Relaxed structures: P-4m2 InGaAs2(001) [zincblende (100)] on Pnma SrSnO3(010)

2 cells of InGaAs2(001) on 1 of SrSnO3(010), with [110] along [001]; the film is strained by −2.1% and −2.1% in the plane and +2.1% along its normal. The learned potential PET-MAD placed the film on the substrate, for up to three pairs of terminations. DFT then relaxed up to 6 Å on each side of the interface, with the rest of the substrate held and the rest of the film rigid, and the same atoms of each slab alone.

The interface (16 As, 8 Ga, 8 In, 30 O, 10 Sn and 10 Sr atoms), relaxed in r2SCAN+rVV10:
82
Lattice="5.7181 0 0 0 5.7189 0 0 0 56" pbc="T T F"
O 0.296 0.087 6.733
O 2.564 2.946 6.734
Sr 0.093 2.667 6.908
Sr 2.773 5.524 6.909
O 4.036 1.17 8.533
O 4.541 4.031 8.529
Sn 2.87 2.846 8.747
Sn 5.71 5.705 8.745
O 1.186 1.665 9.025
O 1.673 4.523 9.024
Sr 2.837 0.162 10.803
O 3.232 2.777 10.776
Sr 0.023 3.024 10.803
O 5.347 5.635 10.775
O 1.242 1.615 12.515
O 1.617 4.475 12.515
Sn 0 0 12.797
Sn 2.859 2.859 12.797
O 4.101 1.244 13.079
O 4.476 4.103 13.079
O 0.38 0.071 14.817
Sr 5.689 2.712 14.817
O 2.479 2.93 14.817
Sr 2.888 5.571 14.817
O 4.101 1.244 16.555
O 4.476 4.103 16.555
Sn 0 0 16.838
Sn 2.859 2.859 16.838
O 1.242 1.615 17.12
O 1.617 4.475 17.12
Sr 2.83 0.148 18.858
O 3.24 2.789 18.858
Sr 0.029 3.007 18.858
O 5.338 5.648 18.858
O 1.255 1.61 20.547
O 1.616 4.474 20.664
Sn 5.715 0.017 20.871
Sn 2.867 2.856 20.873
O 4.107 1.245 21.098
O 4.47 4.115 21.177
O 0.365 0.198 22.886
O 2.492 2.688 22.885
Sr 5.715 2.757 22.897
Sr 2.863 5.673 22.891
O 4.332 4.226 24.417
O 4.24 1.365 24.66
Sn 2.901 2.894 24.865
O 1.492 4.338 24.885
Sn 5.676 5.64 24.863
O 1.367 1.473 25.34
Ga 1.417 1.418 27.184
As 3.073 3.014 27.71
As 5.514 5.505 27.71
In 1.438 4.265 29.329
In 4.295 1.402 29.366
As 0.026 2.83 30.982
As 2.851 5.694 30.984
Ga 1.438 1.402 32.366
Ga 4.297 4.261 32.366
As 2.866 2.835 33.756
As 0.007 5.694 33.756
In 4.296 1.405 35.392
In 1.437 4.264 35.392
As 0.009 2.834 37.027
As 2.868 5.694 37.027
Ga 1.438 1.402 38.418
Ga 4.297 4.261 38.418
As 2.866 2.835 39.808
As 0.007 5.694 39.808
In 4.296 1.405 41.445
In 1.437 4.264 41.445
As 0.009 2.834 43.08
As 2.868 5.694 43.08
Ga 1.438 1.402 44.471
Ga 4.297 4.261 44.471
As 2.867 2.834 45.848
As 0.007 5.693 45.847
In 4.295 1.401 47.502
In 1.436 4.261 47.504
As 2.673 0.164 49.224
As 0.198 2.638 49.224
Ga 4.292 4.258 49.271

The strained slab of P-4m2 InGaAs2(001) [zincblende (100)] alone (16 As, 8 Ga and 8 In atoms), relaxed in r2SCAN+rVV10:
32
Lattice="5.7181 0 0 0 5.7189 0 0 0 35.84" pbc="T T F"
Ga 1.442 1.406 7.05
As 3.058 3.022 7.113
As 5.543 5.508 7.114
In 4.3 1.405 8.844
In 1.44 4.265 8.844
As 0.014 2.832 10.486
As 2.872 5.693 10.486
Ga 1.442 1.402 11.87
Ga 4.302 4.261 11.87
As 2.87 2.835 13.259
As 0.011 5.694 13.259
In 4.301 1.405 14.896
In 1.442 4.264 14.896
As 0.013 2.834 16.531
As 2.872 5.694 16.531
Ga 1.442 1.402 17.922
Ga 4.302 4.261 17.922
As 2.87 2.835 19.312
As 0.011 5.694 19.312
In 4.301 1.405 20.948
In 1.442 4.264 20.948
As 0.013 2.834 22.583
As 2.872 5.694 22.583
Ga 1.442 1.402 23.974
Ga 4.302 4.261 23.974
As 2.871 2.834 25.352
As 0.011 5.693 25.351
In 4.299 1.401 27.006
In 1.44 4.261 27.008
As 2.677 0.164 28.727
As 0.202 2.638 28.728
Ga 4.296 4.258 28.775

The interface (16 As, 8 Ga, 8 In, 30 O, 10 Sn and 10 Sr atoms), relaxed in r2SCAN+rVV10:
82
Lattice="5.7181 0 0 0 5.7189 0 0 0 56" pbc="T T F"
O 0.296 0.087 6.872
O 2.564 2.946 6.873
Sr 0.093 2.667 7.047
Sr 2.773 5.524 7.047
O 4.036 1.17 8.672
O 4.541 4.031 8.668
Sn 2.87 2.846 8.886
Sn 5.71 5.705 8.884
O 1.186 1.665 9.164
O 1.673 4.523 9.163
Sr 2.837 0.162 10.942
O 3.232 2.777 10.914
Sr 0.023 3.024 10.942
O 5.347 5.635 10.914
O 1.242 1.615 12.654
O 1.617 4.475 12.654
Sn 0 0 12.936
Sn 2.859 2.859 12.936
O 4.101 1.244 13.218
O 4.476 4.103 13.218
O 0.38 0.071 14.956
Sr 5.689 2.712 14.956
O 2.479 2.93 14.956
Sr 2.888 5.571 14.956
O 4.101 1.244 16.694
O 4.476 4.103 16.694
Sn 0 0 16.976
Sn 2.859 2.859 16.976
O 1.242 1.615 17.259
O 1.617 4.475 17.259
Sr 2.83 0.148 18.997
O 3.24 2.789 18.997
Sr 0.029 3.007 18.997
O 5.338 5.648 18.997
O 1.256 1.604 20.731
O 1.613 4.467 20.721
Sn 2.861 2.863 21.017
Sn 0.001 5.711 21.008
O 4.116 1.256 21.292
O 4.476 4.103 21.281
O 0.399 0.075 23.023
Sr 5.701 2.667 22.998
O 2.457 2.944 23.043
Sr 2.881 5.59 23.008
O 4.489 4.117 24.563
O 4.101 1.249 24.737
Sn 2.917 2.916 25.049
Sn 5.655 5.681 25.009
O 1.245 1.644 25.297
O 1.836 4.684 25.331
In 2.115 0.476 26.926
As 3.347 2.587 27.782
As 5.596 5.055 27.783
Ga 1.672 3.836 29.122
Ga 4.65 1.031 29.239
As 0.291 2.493 30.615
As 3.086 5.342 30.555
In 1.678 1.042 32.213
In 4.537 3.901 32.213
As 3.108 2.471 33.848
As 0.249 5.331 33.848
Ga 4.538 1.039 35.239
Ga 1.679 3.898 35.239
As 0.247 2.472 36.629
As 3.107 5.332 36.629
In 1.678 1.042 38.265
In 4.537 3.901 38.265
As 3.108 2.471 39.9
As 0.249 5.331 39.9
Ga 4.538 1.039 41.291
Ga 1.679 3.898 41.291
As 0.247 2.472 42.681
As 3.107 5.332 42.681
In 1.678 1.042 44.318
In 4.537 3.901 44.318
As 3.12 2.482 45.944
As 0.239 5.318 45.945
Ga 4.536 1.036 47.368
Ga 1.68 3.901 47.37
As 0.555 2.166 48.837
As 2.799 5.642 48.84
In 4.527 3.896 49.129

The strained slab of P-4m2 InGaAs2(001) [zincblende (100)] alone (16 As, 8 Ga and 8 In atoms), relaxed in r2SCAN+rVV10:
32
Lattice="5.7181 0 0 0 5.7189 0 0 0 35.84" pbc="T T F"
In 1.674 1.001 7.008
As 3.404 2.732 7.358
As 5.661 4.99 7.358
Ga 4.532 1 8.834
Ga 1.672 3.86 8.834
As 0.253 2.42 10.245
As 3.094 5.297 10.245
In 1.672 0.997 11.873
In 4.531 3.857 11.873
As 3.103 2.427 13.508
As 0.243 5.287 13.508
Ga 4.532 0.995 14.899
Ga 1.673 3.854 14.899
As 0.242 2.428 16.289
As 3.101 5.287 16.289
In 1.672 0.997 17.925
In 4.531 3.857 17.925
As 3.103 2.427 19.56
As 0.243 5.287 19.56
Ga 4.532 0.995 20.951
Ga 1.673 3.854 20.951
As 0.242 2.428 22.341
As 3.101 5.287 22.341
In 1.672 0.997 23.978
In 4.531 3.857 23.978
As 3.114 2.438 25.604
As 0.233 5.274 25.605
Ga 4.53 0.992 27.028
Ga 1.674 3.857 27.029
As 0.549 2.122 28.497
As 2.793 5.598 28.5
In 4.521 3.852 28.789

The interface (16 As, 8 Ga, 8 In, 30 O, 10 Sn and 10 Sr atoms), relaxed in r2SCAN+rVV10:
82
Lattice="5.7181 0 0 0 5.7189 0 0 0 56" pbc="T T F"
O 1.209 1.628 6.656
O 1.644 4.476 6.67
Sn 2.815 2.835 6.915
Sn 0.05 5.699 6.922
O 4.165 1.298 7.113
O 4.42 4.159 7.113
Sr 5.684 2.725 8.841
Sr 2.896 5.584 8.838
O 0.364 0.062 8.914
O 2.497 2.914 8.911
O 4.093 1.234 10.632
O 4.482 4.096 10.629
Sn 2.861 2.86 10.926
Sn 5.717 5.718 10.925
O 1.242 1.615 11.201
O 1.617 4.475 11.201
Sr 2.83 0.148 12.939
O 3.24 2.789 12.939
Sr 0.029 3.007 12.939
O 5.338 5.648 12.939
O 1.242 1.615 14.677
O 1.617 4.475 14.677
Sn 0 0 14.959
Sn 2.859 2.859 14.959
O 4.101 1.244 15.241
O 4.476 4.103 15.241
O 0.38 0.071 16.979
Sr 5.689 2.712 16.979
O 2.479 2.93 16.979
Sr 2.888 5.571 16.979
O 4.101 1.244 18.717
O 4.476 4.103 18.717
Sn 0 0 19
Sn 2.859 2.859 19
O 1.242 1.615 19.282
O 1.617 4.475 19.282
Sr 2.836 0.163 20.991
O 3.233 2.77 21.032
Sr 0.031 3.015 21.006
O 5.329 5.65 21.005
O 1.659 4.541 22.737
O 1.202 1.63 22.787
Sn 0.01 5.708 23.018
Sn 2.873 2.856 23.05
O 4.103 1.196 23.334
O 4.561 4.06 23.283
Sr 0.093 2.697 24.971
O 2.497 3.035 24.981
Sr 2.923 5.48 24.985
O 0.273 0.025 25.165
Ga 0.29 5.56 27.065
As 4.453 3.901 27.721
As 1.968 1.367 27.758
In 0.332 2.628 29.415
In 3.167 5.471 29.445
As 4.642 1.17 31.055
As 1.767 4.022 31.073
Ga 3.208 2.599 32.444
Ga 0.349 5.458 32.444
As 1.776 1.172 33.834
As 4.635 4.032 33.834
In 0.348 2.601 35.471
In 3.207 5.461 35.471
As 4.637 1.171 37.105
As 1.778 4.031 37.105
Ga 3.208 2.599 38.497
Ga 0.349 5.458 38.497
As 1.776 1.172 39.886
As 4.635 4.032 39.886
In 0.348 2.601 41.523
In 3.207 5.461 41.523
As 4.637 1.171 43.158
As 1.778 4.031 43.158
Ga 3.208 2.599 44.549
Ga 0.349 5.458 44.549
As 1.777 1.172 45.927
As 4.636 4.031 45.926
In 0.346 2.598 47.582
In 3.205 5.457 47.58
As 4.827 0.976 49.302
Ga 3.202 2.596 49.35
As 1.583 4.22 49.302
